Relaxed point defects in ZrSn2O6 (P-31m)

Each is one defect in a periodic cell, named by the atoms that it adds and removes. Nearby atoms may have rearranged, and its site needn't be the most stable one. Unless it was free, the lattice is the bulk crystal's, which may come from another functional.

One Zr vacancy (O48Sn16Zr7, net moment 2 μB), relaxed in r2SCAN:
71
Lattice="-10.5329 0 0 5.2665 -9.1218 0 -7.8997 13.6827 9.158" pbc="T T T"
Zr -7.849 -4.549 0.003
Zr -5.266 -0.009 0.014
O -0.98 -1.686 1.149
O -3.484 -6.163 1.197
O 1.733 -6.074 1.176
O -0.885 -4.62 1.175
O -6.128 -4.513 1.209
O -3.552 -3.073 1.171
O -8.718 -3.03 1.238
O -6.203 -1.534 1.244
O -3.585 0.001 1.22
O -6.197 1.518 1.241
O -11.518 1.728 1.168
Sn -0.023 -3.016 2.207
Sn -2.607 -1.53 2.222
Sn -2.609 1.52 2.235
Sn -5.22 -3.067 2.325
Sn -10.555 3.027 2.267
Sn -5.222 3.067 2.284
Sn -7.832 1.629 2.45
Sn -7.826 -1.67 2.465
O -9.622 -1.476 3.306
O -9.631 1.443 3.292
O -1.759 -3.049 3.413
O -4.364 -1.527 3.396
O -7.072 -0.012 3.376
O -1.797 -0.005 3.381
O -4.365 1.54 3.395
O -9.65 4.503 3.393
O -4.395 4.613 3.382
O -6.922 -3.091 3.51
O -1.768 3.041 3.453
O -6.921 3.059 3.469
Zr -5.154 0.04 4.596
Zr -0.096 -0.001 4.564
Zr -2.665 4.468 4.611
Zr -7.844 4.608 4.588
O -8.767 0.076 5.67
O -0.872 1.496 5.72
O -8.738 6.139 5.734
O -3.474 0.01 5.783
O -6.129 1.524 5.77
O -8.806 3.049 5.774
O -3.524 3.007 5.809
O -6.15 4.549 5.76
O -11.435 4.581 5.847
O -14.017 6.087 5.819
O -11.43 7.564 5.786
O -6.13 7.563 5.775
Sn -13.239 7.699 6.729
Sn -7.89 1.543 6.844
Sn -10.446 6.065 6.773
Sn -2.607 1.539 6.948
Sn -10.531 3.013 6.898
Sn -5.264 3.05 6.936
Sn -5.271 6.052 6.925
Sn -7.874 7.616 6.901
O -14.903 7.636 7.919
O -9.679 7.556 7.942
O -12.319 9.072 7.932
O -7.063 3.01 7.996
O -9.72 4.595 8.012
O -4.605 4.561 8.016
O -7.075 6.092 7.993
O -7.023 9.091 7.995
O -14.863 10.614 7.962
O -9.682 10.577 7.952
O -17.403 11.965 8.017
O -12.306 6.083 8.185
O -12.864 5.068 8.65
Zr -10.533 9.117 9.153
